Relaxed structures from a DFT study of the I2 stacking fault on (0001) in a random wurtzite Ga0.75Al0.25N alloy

They can include metastable forms and reference structures, such as a clean host or a free molecule. Learned potentials proposed many of the starting structures, and made any amorphous part.

The alloy (18 Al, 54 Ga and 72 N atoms), relaxed in r2SCAN:
144
Lattice="9.4907 -5.4794 0 0 10.9589 0 1.5818 -0.9132 15.4353" pbc="T T T"
Ga 7.899 -4.556 0.312
Ga 3.182 -1.825 0.323
Al 6.322 -1.819 0.302
Ga 9.477 -1.816 0.325
Ga 1.586 0.919 0.338
Ga 4.758 0.901 0.327
Al 7.894 0.913 0.318
Ga 9.476 3.645 0.317
Ga 3.186 3.651 0.33
Al 6.319 3.651 0.317
Ga 1.571 6.387 0.324
Ga 4.764 6.38 0.316
N 6.278 -1.802 2.207
N 7.89 0.922 2.213
N 6.283 3.678 2.22
N 7.917 -4.55 2.258
N 3.204 -1.818 2.275
N 9.492 -1.818 2.268
N 1.628 0.941 2.285
N 4.698 0.888 2.287
N 3.212 3.625 2.287
N 9.493 3.656 2.262
N 4.753 6.338 2.269
N 1.584 6.382 2.268
Ga 6.321 -3.637 2.88
Ga 9.507 -3.649 2.909
Ga 1.595 -0.91 2.894
Al 4.744 -0.909 2.874
Ga 7.887 -0.909 2.874
Al 3.175 1.832 2.903
Ga 6.303 1.837 2.876
Ga 9.48 1.816 2.888
Ga 1.606 4.549 2.914
Al 4.747 4.555 2.893
Ga 7.894 4.569 2.881
Ga 3.176 7.295 2.895
N 6.336 -3.643 4.83
N 4.736 -0.91 4.774
N 7.903 -0.911 4.824
N 9.484 1.808 4.835
N 3.163 1.881 4.815
N 6.276 1.861 4.833
N 4.713 4.547 4.807
N 7.911 4.572 4.831
N 3.166 7.246 4.849
N 1.583 10.04 4.841
N 9.544 -3.625 4.857
N 1.63 4.533 4.876
Al 4.726 2.757 5.446
Ga 9.496 -5.468 5.489
Ga 4.737 -2.734 5.457
Ga 7.927 -2.74 5.485
Ga 3.163 0.028 5.457
Ga 6.313 0.013 5.452
Ga 9.507 -0.026 5.475
Al 1.601 2.739 5.484
Ga 7.897 2.734 5.464
Al 3.175 5.458 5.461
Ga 6.312 5.477 5.46
Ga 1.587 8.203 5.469
N 4.74 2.748 7.345
N 7.954 -2.762 7.447
N 4.742 -2.725 7.405
N 9.492 -0.068 7.428
N 3.113 0.037 7.415
N 6.319 0.001 7.401
N 1.541 2.712 7.393
N 7.913 2.732 7.41
N 3.172 5.474 7.359
N 6.373 5.511 7.415
N 1.577 8.215 7.417
N 9.491 -5.431 7.452
Al 7.919 -4.558 8.047
Ga 6.344 -1.833 8.041
Ga 4.734 0.924 8.04
Ga 3.148 3.643 8.027
Ga 6.323 3.66 8.03
Ga 9.488 3.67 8.049
Ga 1.581 6.376 8.043
Ga 4.751 6.394 8.038
Al 9.501 -1.851 8.056
Ga 3.157 -1.807 8.05
Al 1.569 0.931 8.053
Ga 7.918 0.897 8.051
N 7.91 -4.563 9.938
N 3.159 -1.779 10.002
N 6.335 -1.83 9.981
N 9.534 -1.815 9.964
N 1.617 0.945 9.961
N 4.716 0.894 9.994
N 7.945 0.882 10.001
N 3.128 3.629 9.981
N 6.32 3.646 9.972
N 9.487 3.66 9.993
N 1.546 6.372 9.993
N 4.739 6.393 9.988
Ga 9.5 -5.46 10.611
Ga 4.743 -2.728 10.625
Ga 7.926 -2.738 10.616
Al 3.151 0.017 10.597
Ga 6.328 -0.003 10.627
Al 9.494 -0.021 10.601
Al 1.577 2.739 10.592
Ga 4.736 2.736 10.62
Ga 7.907 2.727 10.623
Ga 3.152 5.47 10.614
Ga 6.338 5.478 10.627
Ga 1.581 8.217 10.619
N 3.16 0.01 12.492
N 9.482 -0.007 12.498
N 1.577 2.747 12.493
N 9.448 -5.448 12.566
N 7.873 -2.768 12.574
N 4.786 -2.721 12.574
N 6.333 -0.051 12.577
N 4.79 2.761 12.568
N 7.867 2.75 12.568
N 3.171 5.484 12.557
N 6.373 5.455 12.587
N 1.574 8.225 12.565
Al 7.901 -4.559 13.19
Ga 3.172 -1.815 13.181
Al 6.339 -1.837 13.188
Ga 9.479 -1.831 13.184
Ga 1.58 0.921 13.168
Ga 4.75 0.909 13.177
Ga 7.908 0.909 13.198
Ga 3.167 3.645 13.179
Al 6.334 3.656 13.19
Ga 9.469 3.664 13.192
Ga 1.569 6.384 13.187
Ga 4.765 6.391 13.189
N 7.908 -4.514 15.092
N 6.366 -1.844 15.085
N 9.45 -1.799 15.147
N 1.585 0.918 15.114
N 4.754 0.906 15.119
N 11.026 0.882 15.136
N 3.168 3.642 15.124
N 6.369 3.629 15.086
N 9.446 3.64 15.143
N 4.746 6.384 15.134
N 3.163 9.131 15.129
N 7.944 0.936 15.161

The alloy (18 Al, 54 Ga and 72 N atoms), relaxed in r2SCAN:
144
Lattice="9.4907 -5.4794 0 0 10.9589 0 -1.5818 -0.9132 15.4347" pbc="T T T"
Ga 7.898 -4.556 0.314
Ga 3.182 -1.821 0.32
Al 6.324 -1.817 0.306
Ga 1.58 0.92 0.337
Ga 4.758 0.901 0.326
Al 7.897 0.908 0.32
Al 6.32 3.648 0.315
Ga -0.015 3.663 0.324
Ga 3.184 3.653 0.33
Ga 1.573 6.389 0.325
Ga 4.766 6.384 0.316
Ga -0.016 9.122 0.32
N 6.284 -1.799 2.213
N 7.898 0.91 2.214
N 6.284 3.669 2.216
N 7.915 -4.555 2.26
N 3.204 -1.806 2.27
N 1.616 0.943 2.284
N 4.698 0.89 2.287
N 3.209 3.631 2.291
N 0.001 3.658 2.264
N 4.757 6.346 2.269
N 1.591 6.386 2.269
N 0.001 9.129 2.266
Ga 6.325 -3.634 2.89
Ga 1.59 -0.907 2.892
Al 4.747 -0.907 2.875
Ga 7.894 -0.915 2.895
Ga 0.006 1.833 2.919
Al 3.168 1.832 2.89
Ga 6.31 1.827 2.869
Ga 1.6 4.554 2.912
Al 4.752 4.559 2.877
Ga 7.89 4.563 2.881
Ga -0.008 7.29 2.896
Ga 3.181 7.308 2.889
N 6.378 -3.616 4.842
N 1.566 -0.913 4.839
N 4.747 -0.911 4.775
N 6.323 1.815 4.822
N 3.112 1.858 4.792
N 4.754 4.575 4.777
N 7.904 4.562 4.831
N -0.004 7.241 4.848
N 3.174 7.309 4.838
N 7.95 -0.942 4.86
N -0.003 1.877 4.878
N 1.551 4.543 4.874
Ga 3.163 0.015 5.445
Ga 4.731 2.742 5.443
Ga 4.763 -2.73 5.478
Al 7.919 -2.732 5.488
Ga -0.013 0.02 5.48
Ga 6.337 -0.021 5.463
Al 1.575 2.744 5.464
Ga 7.911 2.726 5.467
Al 0.002 5.456 5.468
Ga 3.165 5.473 5.465
Ga 6.326 5.497 5.474
Ga 1.572 8.21 5.467
N 4.792 -2.757 7.441
N 7.865 -2.764 7.396
N 6.327 -0.065 7.418
N -0.055 0.033 7.433
N 3.163 0.001 7.396
N 1.585 2.741 7.359
N 4.751 2.735 7.393
N 7.904 2.735 7.415
N 0.005 5.472 7.365
N 3.218 5.508 7.419
N 6.327 5.531 7.441
N 1.579 8.226 7.413
Ga 3.181 -1.833 8.039
Ga 1.573 0.917 8.044
Ga 4.756 0.902 8.046
Ga 7.906 0.896 8.042
Ga -0.013 3.639 8.029
Ga 3.165 3.659 8.033
Ga 6.324 3.673 8.042
Ga 1.59 6.387 8.04
Al 4.758 6.405 8.044
Al 7.893 -4.547 8.055
Al 6.336 -1.846 8.055
Ga -0.007 9.147 8.057
N 4.747 6.398 9.935
N 7.941 -4.535 9.962
N 3.171 -1.829 9.979
N 6.368 -1.812 9.963
N 1.554 0.891 9.998
N 4.781 0.884 9.997
N 7.871 0.893 9.993
N -0.036 3.628 9.983
N 3.158 3.645 9.974
N 6.322 3.661 9.988
N 1.576 6.39 9.989
N -0.006 9.177 10.006
Ga 4.762 -2.737 10.615
Al 7.902 -2.74 10.591
Al -0.014 0.016 10.597
Ga 3.166 -0.004 10.627
Al 6.33 -0.019 10.6
Ga 1.573 2.735 10.62
Ga 4.744 2.727 10.623
Ga 7.905 2.737 10.618
Ga -0.013 5.47 10.613
Ga 3.176 5.478 10.627
Ga 6.334 5.498 10.611
Ga 1.58 8.229 10.625
N 7.903 -2.731 12.492
N -0.004 0.01 12.493
N 6.318 -0.007 12.497
N 4.709 -2.767 12.573
N 3.17 -0.051 12.578
N 7.9 2.745 12.565
N 1.627 2.762 12.569
N 4.704 2.75 12.569
N 0.007 5.485 12.556
N 3.21 5.455 12.587
N 6.283 5.511 12.565
N 1.623 8.238 12.574
Ga 7.906 -4.558 13.166
Al 3.176 -1.838 13.188
Ga 6.315 -1.831 13.183
Ga 1.586 0.909 13.177
Ga 4.745 0.908 13.199
Ga 7.896 0.905 13.187
Ga 0.004 3.645 13.179
Al 3.171 3.657 13.19
Ga 6.306 3.664 13.193
Ga 1.601 6.391 13.188
Al 4.737 6.401 13.19
Ga 0.007 9.144 13.18
N 7.909 -4.561 15.111
N 4.746 -4.511 15.092
N 3.205 -1.843 15.085
N 6.287 -1.8 15.145
N 1.589 0.906 15.121
N 7.863 0.881 15.136
N 0.003 3.643 15.124
N 3.205 3.63 15.088
N 6.282 3.639 15.143
N 1.583 6.386 15.133
N -0.004 9.132 15.128
N 4.783 0.933 15.161

The alloy (18 Al, 54 Ga and 72 N atoms), relaxed in r2SCAN:
144
Lattice="9.4907 -5.4794 0 0 10.9589 0 0 1.8265 15.4349" pbc="T T T"
Al 6.326 -1.817 0.305
Ga 9.477 -1.817 0.325
Ga 1.583 0.915 0.336
Ga 4.76 0.901 0.324
Al 7.899 0.913 0.32
Al 6.317 3.649 0.316
Ga 9.475 3.642 0.32
Ga 3.181 3.652 0.33
Ga 1.572 6.391 0.324
Ga 4.761 6.384 0.316
Ga 7.896 6.401 0.31
Ga 3.184 9.135 0.324
N 6.289 -1.799 2.212
N 7.903 0.922 2.215
N 6.275 3.674 2.219
N 1.62 0.931 2.283
N 4.704 0.887 2.283
N 3.202 3.626 2.29
N 0.004 3.656 2.268
N 4.748 6.346 2.269
N 1.588 6.39 2.265
N 7.909 6.4 2.255
N 0.001 9.13 2.266
N 3.211 9.146 2.276
Al 4.755 -0.907 2.876
Ga 7.898 -0.905 2.885
Ga 0.007 1.823 2.9
Al 3.171 1.825 2.883
Ga 6.31 1.832 2.87
Ga 9.488 1.816 2.91
Ga 1.599 4.56 2.915
Al 4.739 4.56 2.882
Ga 7.887 4.56 2.878
Ga 3.175 7.304 2.907
Ga 6.32 7.323 2.88
Ga 1.596 10.04 2.899
N 4.759 -0.909 4.776
N 7.958 -0.882 4.838
N 0.001 1.822 4.845
N 3.151 1.831 4.781
N 6.325 1.833 4.822
N 4.695 4.6 4.785
N 7.9 4.552 4.829
N 6.333 7.322 4.83
N 1.582 4.616 4.875
N 0.042 7.274 4.871
N 3.132 7.288 4.87
N 1.582 9.983 4.851
Ga 3.164 -0.002 5.445
Ga 4.731 2.758 5.444
Ga 7.917 -2.721 5.487
Ga 6.339 0 5.472
Ga 7.922 2.719 5.476
Ga 1.581 2.758 5.474
Al 0.01 5.481 5.487
Al 3.158 5.488 5.459
Ga 6.311 5.478 5.451
Al 1.584 8.198 5.471
Ga 4.738 8.228 5.466
Ga 0.003 10.941 5.469
N 3.165 0.01 7.396
N 6.371 -0.023 7.437
N 9.446 -0.028 7.395
N 4.739 2.742 7.395
N 7.909 2.673 7.428
N 1.532 2.771 7.427
N 3.166 5.482 7.356
N 6.33 5.473 7.4
N 9.485 5.473 7.417
N 1.586 8.212 7.367
N 4.796 8.254 7.419
N 7.911 -2.689 7.45
Al 6.34 -1.816 8.047
Ga 4.763 0.907 8.035
Ga 6.335 3.639 8.048
Ga 9.488 3.636 8.047
Ga 3.154 3.659 8.046
Ga 1.568 6.378 8.028
Ga 4.745 6.402 8.032
Ga 7.905 6.411 8.045
Ga 3.169 9.132 8.038
Al 9.479 -1.81 8.057
Ga 1.578 0.926 8.05
Al 7.917 0.889 8.054
N 6.329 -1.821 9.937
N 4.753 0.911 9.977
N 7.95 0.926 9.963
N 1.578 0.959 10.001
N 3.136 3.633 9.998
N 6.362 3.624 9.999
N 9.453 3.634 9.996
N 0.035 3.685 9.964
N 1.546 6.369 9.982
N 4.739 6.387 9.974
N 7.904 6.401 9.99
N 3.158 9.133 9.987
Ga 7.917 -2.721 10.612
Ga 3.162 0.012 10.625
Ga 6.344 0.003 10.616
Al 9.485 0 10.591
Ga 4.747 2.736 10.627
Al 7.911 2.72 10.6
Al 1.57 2.755 10.597
Ga 3.155 5.476 10.62
Ga 6.325 5.468 10.623
Ga 9.489 5.478 10.618
Ga 1.57 8.21 10.613
Ga 4.756 8.22 10.627
N 9.485 0.008 12.493
N 1.578 2.748 12.493
N 7.899 2.732 12.497
N 7.865 -2.709 12.566
N 3.205 0.019 12.574
N 6.291 -0.027 12.574
N 4.751 2.688 12.578
N 3.208 5.501 12.569
N 6.285 5.49 12.569
N 9.482 5.485 12.564
N 1.589 8.224 12.555
N 4.791 8.195 12.587
Al 6.319 -1.818 13.19
Ga 9.488 -1.819 13.167
Ga 1.59 0.923 13.181
Al 4.757 0.902 13.189
Ga 7.897 0.909 13.184
Ga 3.168 3.648 13.177
Ga 6.327 3.649 13.198
Ga 9.478 3.645 13.185
Ga 1.585 6.385 13.179
Al 4.752 6.397 13.191
Ga 7.888 6.403 13.193
Ga 3.183 9.132 13.188
N 6.326 -1.772 15.092
N 1.58 0.909 15.129
N 4.787 0.895 15.086
N 7.87 0.942 15.147
N 3.171 3.645 15.121
N 9.446 3.622 15.133
N 0.001 3.657 15.113
N 1.585 6.384 15.124
N 4.785 6.37 15.088
N 7.863 6.377 15.144
N 3.164 9.126 15.131
N 6.365 3.674 15.161

The alloy (18 Al, 54 Ga and 72 N atoms), relaxed in r2SCAN:
144
Lattice="9.4907 -5.4794 0 0 10.9589 0 -1.5818 0.9132 15.4356" pbc="T T T"
Ga 7.896 -4.556 0.309
Ga 3.184 -1.824 0.32
Al 6.323 -1.819 0.302
Ga 1.584 0.92 0.336
Ga 4.76 0.9 0.325
Al 7.898 0.911 0.318
Al 6.319 3.65 0.316
Ga -0.014 3.664 0.321
Ga 3.182 3.652 0.328
Ga 1.571 6.388 0.321
Ga 4.762 6.381 0.314
Ga -0.015 9.125 0.318
N 6.284 -1.804 2.208
N 7.901 0.916 2.212
N 6.281 3.675 2.218
N 7.91 -4.551 2.254
N 3.208 -1.813 2.272
N 1.624 0.943 2.283
N 4.705 0.885 2.285
N 3.204 3.627 2.288
N 0.001 3.661 2.261
N 4.746 6.34 2.268
N 1.583 6.383 2.262
N 0.003 9.136 2.264
Ga 6.315 -3.638 2.883
Ga 1.598 -0.907 2.893
Al 4.752 -0.912 2.878
Ga 7.891 -0.913 2.886
Ga 0.008 1.832 2.903
Al 3.179 1.829 2.893
Ga 6.314 1.831 2.868
Ga 1.596 4.553 2.917
Al 4.743 4.554 2.886
Ga 7.891 4.57 2.881
Ga -0.007 7.298 2.898
Ga 3.169 7.3 2.893
N 6.316 -3.648 4.829
N 1.588 -0.908 4.836
N 4.756 -0.92 4.777
N 7.945 -0.938 4.839
N 6.339 1.828 4.814
N 0.006 1.876 4.848
N 3.174 1.872 4.794
N 4.701 4.546 4.788
N 7.907 4.577 4.83
N 0.032 7.278 4.848
N 3.116 7.274 4.841
N 1.579 4.559 4.883
Ga 4.746 0.912 5.447
Al 3.157 3.654 5.436
Ga 7.915 -4.546 5.473
Ga 6.332 -1.82 5.488
Ga 1.595 0.931 5.453
Ga 7.912 0.904 5.47
Al 0.008 3.659 5.464
Ga 6.31 3.662 5.45
Al 1.575 6.371 5.454
Ga 4.73 6.382 5.455
Ga 0.001 9.126 5.465
Ga 3.175 9.118 5.457
N 3.166 3.646 7.341
N 7.909 -4.505 7.427
N 1.598 0.907 7.399
N 4.794 0.881 7.405
N 7.859 0.889 7.421
N -0.046 3.629 7.365
N 6.32 3.671 7.396
N 1.565 6.384 7.352
N 4.745 6.443 7.408
N -0.005 9.135 7.416
N 3.214 9.102 7.41
N 6.33 -1.822 7.462
Al 4.764 -2.733 8.036
Al 7.905 -2.718 8.049
Ga -0.003 0.015 8.047
Ga 3.183 -0.014 8.03
Ga 1.573 2.745 8.024
Ga 4.744 2.728 8.03
Ga 7.894 2.733 8.044
Ga -0.015 5.466 8.028
Ga 3.162 5.481 8.012
Ga 6.325 5.503 8.038
Ga 1.594 8.21 8.03
Al 6.328 -0.015 8.057
N 4.752 -2.737 9.929
N 7.951 -2.704 9.96
N -0.003 0.049 10.002
N 3.173 -0.007 9.973
N 6.368 0.018 9.966
N 1.552 2.718 9.984
N 4.779 2.709 9.988
N 7.865 2.723 9.997
N -0.036 5.455 9.985
N 3.159 5.469 9.959
N 6.325 5.488 9.986
N 1.58 8.215 9.983
Ga 6.341 -3.633 10.61
Ga 1.581 -0.905 10.622
Ga 4.763 -0.913 10.615
Al 7.903 -0.911 10.6
Al -0.009 1.844 10.603
Ga 3.164 1.821 10.62
Al 6.326 1.81 10.609
Ga 1.574 4.561 10.615
Ga 4.744 4.553 10.617
Ga 7.908 4.567 10.62
Ga -0.014 7.298 10.61
Ga 3.178 7.301 10.621
N 7.902 -0.905 12.497
N -0.003 1.837 12.495
N 6.315 1.821 12.502
N 6.284 -3.621 12.563
N 1.623 -0.894 12.572
N 4.708 -0.942 12.572
N 3.169 1.775 12.573
N 1.628 4.588 12.565
N 4.703 4.577 12.564
N 7.901 4.574 12.566
N 0.006 7.313 12.554
N 3.21 7.28 12.583
Al 4.736 -2.733 13.187
Ga 7.906 -2.732 13.168
Ga 0.009 0.011 13.181
Al 3.175 -0.011 13.185
Ga 6.313 -0.004 13.184
Ga 1.588 2.737 13.177
Ga 4.743 2.737 13.199
Ga 7.896 2.733 13.186
Ga 0.005 5.473 13.175
Al 3.171 5.483 13.187
Ga 6.305 5.491 13.191
Ga 1.601 8.217 13.185
N 4.743 -2.687 15.09
N 7.91 -2.735 15.113
N 3.205 -0.017 15.083
N 6.286 0.028 15.145
N 1.592 2.732 15.12
N 7.863 2.71 15.134
N 0.004 5.469 15.12
N 3.204 5.455 15.086
N 6.282 5.465 15.142
N 1.582 8.211 15.13
N -0.001 10.958 15.129
N 4.782 2.761 15.161

The alloy (18 Al, 54 Ga and 72 N atoms), relaxed in r2SCAN:
144
Lattice="9.4907 -5.4794 0 0 10.9589 0 0 -1.8265 15.4357" pbc="T T T"
Ga 7.896 -4.557 0.308
Ga 3.183 -1.824 0.321
Al 6.324 -1.82 0.303
Ga 9.477 -1.816 0.321
Ga 1.583 0.92 0.334
Ga 4.76 0.9 0.325
Al 7.898 0.912 0.318
Al 6.319 3.65 0.315
Ga 9.475 3.645 0.318
Ga 3.181 3.652 0.328
Ga 1.571 6.389 0.321
Ga 4.762 6.381 0.314
N 6.285 -1.805 2.209
N 7.903 0.92 2.213
N 6.282 3.675 2.217
N 7.911 -4.553 2.252
N 3.208 -1.814 2.273
N 1.62 0.944 2.282
N 4.703 0.886 2.287
N 3.201 3.626 2.287
N 0.002 3.659 2.261
N 4.747 6.338 2.268
N 1.584 6.384 2.263
N 0.002 9.138 2.263
Ga 6.317 -3.644 2.882
Ga 1.597 -0.905 2.891
Al 4.752 -0.912 2.876
Ga 7.893 -0.91 2.881
Ga 0.005 1.831 2.908
Al 3.173 1.829 2.893
Ga 6.313 1.833 2.869
Ga 9.487 1.823 2.899
Ga 1.595 4.555 2.917
Al 4.742 4.551 2.883
Ga 7.891 4.57 2.883
Ga 3.173 7.299 2.896
N 6.322 -3.658 4.828
N 1.588 -0.904 4.832
N 4.758 -0.92 4.775
N 7.949 -0.93 4.831
N 6.335 1.831 4.818
N 3.16 1.871 4.794
N 4.698 4.536 4.783
N 7.906 4.575 4.83
N 0.042 7.288 4.849
N 3.126 7.273 4.847
N 9.488 -3.603 4.856
N 1.576 4.565 4.883
Ga 4.736 0.913 5.439
Al 3.15 3.654 5.433
Ga 7.915 -4.555 5.494
Ga 3.175 -1.837 5.45
Ga 6.341 -1.824 5.465
Ga 1.585 0.929 5.465
Ga 7.918 0.913 5.458
Al 0.005 3.664 5.463
Ga 6.309 3.664 5.457
Al 1.58 6.376 5.46
Ga 4.737 6.368 5.455
Ga 0.005 9.136 5.472
N 3.15 3.643 7.335
N 6.379 -1.855 7.418
N 3.181 -1.837 7.397
N 9.443 -1.85 7.365
N 1.541 0.886 7.418
N 4.743 0.904 7.394
N 7.903 0.93 7.403
N 6.321 3.709 7.409
N 9.489 3.712 7.427
N 1.578 6.393 7.361
N 4.793 6.358 7.409
N 7.914 -4.563 7.468
Ga 4.767 -2.757 8.03
Al 7.922 -2.751 8.049
Ga 3.154 -0.007 8.045
Ga 6.332 -0.012 8.045
Ga 9.484 -0.01 8.028
Ga 1.564 2.736 8.021
Ga 4.74 2.749 8.018
Ga 7.903 2.764 8.037
Ga 3.169 5.472 8.019
Al 6.344 5.49 8.039
Ga 1.578 8.224 8.036
Al 9.482 -5.465 8.059
N 6.333 5.486 9.931
N 4.756 -2.745 9.974
N 7.956 -2.718 9.961
N 0.04 0.033 9.968
N 3.133 -0.027 10.001
N 6.362 -0.03 9.999
N 9.45 -0.017 9.983
N 1.545 2.72 9.98
N 4.738 2.735 9.964
N 7.903 2.75 9.985
N 3.158 5.478 9.973
N 1.577 8.264 9.993
Al 9.487 -3.65 10.599
Ga 6.349 -3.649 10.614
Al 1.57 -0.901 10.607
Ga 4.748 -0.92 10.627
Al 7.912 -0.929 10.607
Ga 3.153 1.822 10.615
Ga 6.324 1.816 10.62
Ga 9.487 1.826 10.613
Ga 1.568 4.561 10.608
Ga 4.757 4.567 10.621
Ga 7.92 4.587 10.613
Ga 3.162 7.315 10.619
N 9.485 -3.645 12.497
N 1.578 -0.907 12.498
N 7.901 -0.919 12.501
N 6.292 -3.681 12.571
N 4.752 -0.966 12.579
N 3.208 1.847 12.566
N 6.285 1.837 12.566
N 9.483 1.833 12.561
N 4.791 4.541 12.582
N 1.589 4.573 12.552
N 7.865 4.597 12.565
N 3.205 7.324 12.57
Ga 9.488 -5.473 13.167
Al 4.758 -2.752 13.187
Ga 7.896 -2.743 13.185
Ga 3.169 -0.004 13.176
Ga 6.326 -0.004 13.199
Ga 9.48 -0.006 13.186
Ga 1.587 2.734 13.175
Al 4.752 2.743 13.187
Ga 7.887 2.75 13.19
Ga 3.183 5.478 13.185
Al 6.318 5.487 13.187
Ga 1.591 8.227 13.181
N 6.325 -5.427 15.09
N 4.786 -2.758 15.085
N 7.868 -2.711 15.147
N 0.001 0.005 15.112
N 3.173 -0.007 15.12
N 9.446 -0.029 15.134
N 1.585 2.73 15.12
N 4.785 2.716 15.086
N 7.864 2.725 15.141
N 3.164 5.472 15.13
N 1.581 8.217 15.129
N 6.364 0.021 15.162

The alloy (18 Al, 54 Ga and 72 N atoms), relaxed in r2SCAN:
144
Lattice="9.4907 -5.4794 0 0 10.9589 0 1.5818 0.9132 15.436" pbc="T T T"
Al 6.324 -1.819 0.303
Ga 9.478 -1.815 0.32
Ga 1.583 0.921 0.335
Ga 4.76 0.9 0.325
Al 7.899 0.911 0.318
Al 6.318 3.649 0.315
Ga 9.476 3.646 0.318
Ga 3.181 3.653 0.327
Ga 1.572 6.388 0.32
Ga 4.76 6.381 0.314
Ga 7.897 6.403 0.309
Ga 3.182 9.135 0.32
N 6.285 -1.803 2.209
N 7.904 0.915 2.212
N 6.281 3.672 2.218
N 9.494 -1.818 2.259
N 1.621 0.946 2.282
N 4.705 0.886 2.287
N 3.202 3.627 2.286
N 9.494 3.659 2.264
N 4.743 6.337 2.268
N 1.584 6.383 2.261
N 7.912 6.408 2.255
N 3.205 9.146 2.273
Ga 9.499 -3.643 2.908
Al 4.75 -0.912 2.876
Ga 7.896 -0.913 2.886
Al 3.176 1.831 2.891
Ga 6.318 1.829 2.87
Ga 9.487 1.82 2.895
Al 4.741 4.55 2.886
Ga 1.596 4.555 2.919
Ga 7.889 4.569 2.879
Ga 3.168 7.301 2.896
Ga 6.313 7.316 2.876
Ga 1.597 10.058 2.894
N 4.753 -0.922 4.774
N 7.954 -0.939 4.839
N 6.347 1.819 4.82
N 9.531 1.804 4.842
N 3.168 1.874 4.789
N 4.7 4.534 4.789
N 7.902 4.573 4.826
N 3.114 7.278 4.848
N 6.31 7.301 4.819
N 1.585 10.067 4.839
N 9.491 -3.595 4.856
N 1.58 4.563 4.884
Ga 4.74 0.913 5.434
Al 3.152 3.651 5.443
Ga 4.726 6.371 5.449
Ga 6.335 -1.827 5.459
Al 9.506 -1.813 5.486
Ga 1.592 0.946 5.468
Ga 7.929 0.903 5.47
Ga 6.311 3.653 5.455
Ga 9.492 3.652 5.458
Al 1.574 6.372 5.464
Ga 7.91 6.41 5.465
Ga 3.168 9.126 5.457
N 6.372 -1.853 7.41
N 9.495 -1.82 7.41
N 4.755 0.902 7.384
N 7.959 0.884 7.424
N 1.585 0.975 7.423
N 3.121 3.622 7.35
N 6.325 3.648 7.405
N 9.488 3.669 7.403
N 1.534 6.365 7.366
N 4.732 6.38 7.399
N 7.908 6.449 7.416
N 3.165 9.134 7.41
Al 7.932 -2.723 8.028
Ga 3.159 0.012 8.046
Ga 6.342 -0.01 8.03
Al 9.501 -0.018 8.043
Ga 4.725 2.737 8.031
Ga 7.914 2.728 8.047
Al 1.573 2.763 8.037
Ga 3.138 5.46 8.021
Ga 6.333 5.488 8.036
Ga 9.491 5.503 8.037
Ga 1.573 8.201 8.033
Ga 4.759 8.215 8.04
N 7.917 -2.731 9.923
N 3.158 0.047 10
N 6.332 -0.003 9.974
N 9.535 0.017 9.956
N 4.709 2.715 9.99
N 7.944 2.709 10.001
N 1.62 2.776 9.95
N 3.123 5.452 9.98
N 6.325 5.473 9.978
N 9.488 5.488 9.985
N 1.54 8.197 9.988
N 4.743 8.218 9.99
Ga 9.503 -3.632 10.606
Ga 4.743 -0.902 10.625
Ga 7.927 -0.909 10.611
Al 3.148 1.842 10.602
Ga 6.325 1.822 10.624
Al 9.492 1.806 10.608
Al 1.575 4.566 10.598
Ga 4.735 4.561 10.615
Ga 7.91 4.554 10.625
Ga 3.15 7.295 10.608
Ga 6.345 7.307 10.626
Ga 1.58 10.042 10.616
N 3.159 1.836 12.495
N 9.482 1.819 12.501
N 1.575 4.574 12.495
N 9.448 -3.621 12.561
N 4.787 -0.893 12.574
N 7.873 -0.941 12.57
N 6.333 1.776 12.576
N 4.791 4.587 12.565
N 7.869 4.576 12.57
N 3.171 7.312 12.553
N 6.375 7.282 12.586
N 1.574 10.052 12.563
Al 7.901 -2.731 13.189
Ga 3.172 0.011 13.181
Al 6.339 -0.011 13.187
Ga 9.478 -0.005 13.184
Ga 1.578 2.747 13.168
Ga 4.75 2.736 13.177
Ga 7.908 2.735 13.199
Ga 3.169 5.472 13.174
Al 6.335 5.483 13.187
Ga 9.471 5.491 13.192
Ga 1.571 8.212 13.186
Ga 4.765 8.218 13.185
N 7.907 -2.687 15.091
N 3.162 0 15.129
N 6.369 -0.018 15.085
N 9.45 0.027 15.145
N 1.582 2.745 15.112
N 4.755 2.732 15.121
N 11.027 2.71 15.134
N 3.167 5.469 15.118
N 6.367 5.455 15.086
N 9.446 5.466 15.143
N 4.745 8.212 15.13
N 7.947 2.76 15.162
